Relaxed structures from a DFT study of MoF adsorbed on Mo(110) precovered with 10.7 C per nm²

They can include metastable forms and reference structures, such as a clean host or a free molecule. Learned potentials proposed many of the starting structures, and made any amorphous part.

A slab (C12FMo65), relaxed in rev-vdW-DF2 with the first 32 atoms held:
78
Lattice="10.9074 0 0 -3.6358 10.2836 0 0 0 25" pbc="T T F"
Mo 0 0 6
Mo 2.727 0 6
Mo 5.454 0 6
Mo 8.181 0 6
Mo -0.909 2.571 6
Mo 1.818 2.571 6
Mo 4.545 2.571 6
Mo 7.272 2.571 6
Mo -1.818 5.142 6
Mo 0.909 5.142 6
Mo 3.636 5.142 6
Mo 6.363 5.142 6
Mo -2.727 7.713 6
Mo 0 7.713 6
Mo 2.727 7.713 6
Mo 5.454 7.713 6
Mo 0.909 1.285 8.226
Mo 3.636 1.285 8.226
Mo 6.363 1.285 8.226
Mo 9.089 1.285 8.226
Mo 0 3.856 8.226
Mo 2.727 3.856 8.226
Mo 5.454 3.856 8.226
Mo 8.181 3.856 8.226
Mo -0.909 6.427 8.226
Mo 1.818 6.427 8.226
Mo 4.545 6.427 8.226
Mo 7.272 6.427 8.226
Mo -1.818 8.998 8.226
Mo 0.909 8.998 8.226
Mo 3.636 8.998 8.226
Mo 6.363 8.998 8.226
Mo 5.347 0.071 10.353
Mo 1.797 2.545 10.449
Mo 4.466 2.552 10.375
Mo 7.209 2.607 10.418
Mo 9.937 2.577 10.443
Mo 0.055 7.664 10.384
Mo -0.912 10.219 10.383
Mo -1.794 5.11 10.476
Mo 0.952 5.092 10.461
Mo 3.64 5.129 10.476
Mo 6.39 5.178 10.515
Mo -2.667 7.645 10.454
Mo -3.553 10.24 10.467
Mo 2.796 7.727 10.565
Mo 8.191 0.076 10.658
Mo 5.525 7.789 10.676
C 9.659 1.038 11.831
C 2.84 9.648 11.856
C 7.112 2.168 12.489
Mo -0.669 6.311 12.526
Mo 5.408 3.362 12.576
Mo -1.757 8.919 12.613
Mo 0.903 8.892 12.612
Mo 2.67 3.719 12.734
Mo 4.626 6.028 12.677
Mo 2.8 1.08 12.766
Mo 8.246 3.96 12.816
C 6.445 5.054 12.774
Mo 1.983 6.354 12.79
Mo 0.196 2.21 12.904
Mo 7.456 6.753 12.865
Mo 6.598 9.616 12.896
C 5.653 7.796 13.005
C 0.8 4.604 13.196
Mo 3.782 8.705 13.276
Mo 5.602 0.83 13.393
C 1.037 0.385 13.495
Mo 8.43 1.202 13.643
C 4.116 2.325 13.68
C -2.004 5.727 13.984
C 2.009 7.81 14.2
C 9.469 2.788 14.26
Mo -0.582 4.482 14.587
C 7.126 0.006 14.704
Mo 1.837 9.392 15.288
F 0.898 9.543 16.92

A slab (C12FMo65), relaxed in rev-vdW-DF2 with the first 32 atoms held:
78
Lattice="10.9074 0 0 -3.6358 10.2836 0 0 0 25" pbc="T T F"
Mo 0 0 6
Mo 2.727 0 6
Mo 5.454 0 6
Mo 8.181 0 6
Mo -0.909 2.571 6
Mo 1.818 2.571 6
Mo 4.545 2.571 6
Mo 7.272 2.571 6
Mo -1.818 5.142 6
Mo 0.909 5.142 6
Mo 3.636 5.142 6
Mo 6.363 5.142 6
Mo -2.727 7.713 6
Mo 0 7.713 6
Mo 2.727 7.713 6
Mo 5.454 7.713 6
Mo 0.909 1.285 8.226
Mo 3.636 1.285 8.226
Mo 6.363 1.285 8.226
Mo 9.089 1.285 8.226
Mo 0 3.856 8.226
Mo 2.727 3.856 8.226
Mo 5.454 3.856 8.226
Mo 8.181 3.856 8.226
Mo -0.909 6.427 8.226
Mo 1.818 6.427 8.226
Mo 4.545 6.427 8.226
Mo 7.272 6.427 8.226
Mo -1.818 8.998 8.226
Mo 0.909 8.998 8.226
Mo 3.636 8.998 8.226
Mo 6.363 8.998 8.226
Mo 5.369 0.046 10.328
Mo 1.774 2.524 10.436
Mo -1.784 5.136 10.378
Mo 0.001 7.711 10.392
Mo 5.509 7.734 10.393
Mo -3.557 10.262 10.381
Mo 4.512 2.574 10.451
Mo 7.233 2.584 10.52
Mo 0.908 5.143 10.54
Mo 3.619 5.116 10.527
Mo 6.379 5.159 10.471
Mo 8.193 7.652 10.491
Mo -0.914 10.282 10.463
Mo 9.972 2.546 10.587
Mo 2.767 7.687 10.576
Mo 4.531 10.28 10.622
C 2.928 9.425 11.787
C 9.729 0.864 11.884
Mo 5.279 3.726 12.609
C 6.604 5.446 12.608
Mo -0.723 6.474 12.621
Mo 4.956 6.548 12.638
Mo 0.945 8.878 12.599
Mo 6.48 9.148 12.576
Mo 6.098 0.99 12.742
Mo 3.493 1.211 12.713
Mo 2.206 3.63 12.655
Mo 8.258 4.275 12.67
C 0.729 5.021 12.719
Mo -1.815 9.014 12.67
C 7.123 2.674 12.833
Mo 2.185 6.509 12.946
Mo 0.638 1.378 12.995
C 3.654 5.001 12.957
Mo 8.712 1.463 13.539
Mo 3.844 8.888 13.524
Mo 7.583 6.828 13.679
C 2.153 0.298 13.834
Mo -0.456 3.978 14.033
C 5.699 7.901 13.969
C -1.779 5.569 14.191
C 2.044 8.12 14.284
C 7.157 0.355 14.525
C -0.59 2.026 14.498
Mo 1.704 9.958 14.98
F 4.439 0.108 16.571

A slab (C12FMo65), relaxed in rev-vdW-DF2 with the first 32 atoms held:
78
Lattice="10.9074 0 0 -3.6358 10.2836 0 0 0 25" pbc="T T F"
Mo 0 0 6
Mo 2.727 0 6
Mo 5.454 0 6
Mo 8.181 0 6
Mo -0.909 2.571 6
Mo 1.818 2.571 6
Mo 4.545 2.571 6
Mo 7.272 2.571 6
Mo -1.818 5.142 6
Mo 0.909 5.142 6
Mo 3.636 5.142 6
Mo 6.363 5.142 6
Mo -2.727 7.713 6
Mo 0 7.713 6
Mo 2.727 7.713 6
Mo 5.454 7.713 6
Mo 0.909 1.285 8.226
Mo 3.636 1.285 8.226
Mo 6.363 1.285 8.226
Mo 9.089 1.285 8.226
Mo 0 3.856 8.226
Mo 2.727 3.856 8.226
Mo 5.454 3.856 8.226
Mo 8.181 3.856 8.226
Mo -0.909 6.427 8.226
Mo 1.818 6.427 8.226
Mo 4.545 6.427 8.226
Mo 7.272 6.427 8.226
Mo -1.818 8.998 8.226
Mo 0.909 8.998 8.226
Mo 3.636 8.998 8.226
Mo 6.363 8.998 8.226
Mo 5.372 0.053 10.301
Mo 1.779 2.507 10.403
Mo 9.923 2.576 10.418
Mo 3.628 5.134 10.449
Mo 9.084 5.132 10.413
Mo -2.69 7.672 10.429
Mo 0.062 7.675 10.356
Mo -0.897 10.26 10.417
Mo 7.199 2.606 10.464
Mo 6.371 5.156 10.49
Mo -3.563 10.261 10.473
Mo 8.186 0.054 10.611
Mo 4.473 2.568 10.578
Mo 0.954 5.074 10.589
Mo 2.782 7.689 10.578
Mo 5.541 7.777 10.621
C 2.886 9.499 11.765
C 9.633 1.059 11.852
Mo -0.724 6.426 12.493
C 7.303 2.454 12.631
Mo -1.783 8.892 12.567
Mo 0.871 8.904 12.595
Mo 2.724 3.78 12.691
Mo 5.813 3.923 12.706
Mo 8.657 3.909 12.737
Mo 4.569 6.171 12.695
Mo 2.947 1.034 12.795
Mo 5.873 1.044 12.805
C 4.397 2.475 12.85
C 0.73 4.695 12.758
Mo 7.386 6.537 12.775
Mo 0.323 2.135 12.851
Mo 6.607 9.613 12.894
Mo 1.975 6.434 13.014
C 5.709 7.822 13.042
Mo 3.76 8.777 13.347
C 1.119 0.336 13.477
Mo 8.573 1.244 13.734
C 3.492 5.121 13.92
C 8.884 5.666 13.943
C 9.776 2.766 14.287
C 1.921 8.007 14.282
Mo -0.375 4.583 14.434
C 6.992 0.211 14.536
Mo 1.625 9.756 15.033
F 0.628 10.149 16.586

A slab (C12Mo64), relaxed in rev-vdW-DF2 with the first 32 atoms held:
76
Lattice="10.9074 0 0 -3.6358 10.2836 0 0 0 25" pbc="T T F"
Mo 0 0 6
Mo 2.727 0 6
Mo 5.454 0 6
Mo 8.181 0 6
Mo -0.909 2.571 6
Mo 1.818 2.571 6
Mo 4.545 2.571 6
Mo 7.272 2.571 6
Mo -1.818 5.142 6
Mo 0.909 5.142 6
Mo 3.636 5.142 6
Mo 6.363 5.142 6
Mo -2.727 7.713 6
Mo 0 7.713 6
Mo 2.727 7.713 6
Mo 5.454 7.713 6
Mo 0.909 1.285 8.226
Mo 3.636 1.285 8.226
Mo 6.363 1.285 8.226
Mo 9.089 1.285 8.226
Mo 0 3.856 8.226
Mo 2.727 3.856 8.226
Mo 5.454 3.856 8.226
Mo 8.181 3.856 8.226
Mo -0.909 6.427 8.226
Mo 1.818 6.427 8.226
Mo 4.545 6.427 8.226
Mo 7.272 6.427 8.226
Mo -1.818 8.998 8.226
Mo 0.909 8.998 8.226
Mo 3.636 8.998 8.226
Mo 6.363 8.998 8.226
Mo 5.384 0.052 10.362
Mo 1.782 2.518 10.417
Mo 4.521 2.587 10.424
Mo -1.783 5.148 10.367
Mo 0.016 7.721 10.422
Mo 5.5 7.749 10.397
Mo -3.563 10.261 10.371
Mo -0.906 10.277 10.437
Mo 7.239 2.584 10.541
Mo 0.903 5.131 10.527
Mo 3.617 5.124 10.516
Mo 6.377 5.17 10.476
Mo 8.182 7.657 10.472
Mo 8.145 0.01 10.625
Mo 9.971 2.558 10.586
Mo 2.76 7.711 10.584
C 9.792 0.846 11.896
C 2.944 9.383 11.865
Mo 3.554 1.214 12.623
Mo 2.212 3.586 12.634
Mo 5.266 3.727 12.598
C 6.595 5.467 12.6
Mo -0.752 6.446 12.616
Mo 4.935 6.566 12.637
Mo -1.848 8.968 12.634
Mo 6.456 9.129 12.586
Mo 8.267 4.304 12.666
C 0.706 4.978 12.7
Mo 0.92 8.92 12.669
Mo 6.209 0.963 12.799
C 7.112 2.709 12.804
C 3.646 4.988 12.936
Mo 2.165 6.438 12.875
Mo 0.727 1.322 13.019
Mo 8.816 1.644 13.46
Mo 7.57 6.812 13.712
Mo 3.725 8.838 13.697
C 2.321 0.208 13.784
C 5.658 7.911 13.98
Mo -0.446 4.01 14.068
C 1.99 7.99 14.143
C -1.782 5.579 14.232
C 7.486 0.391 14.334
C -0.448 2.036 14.481
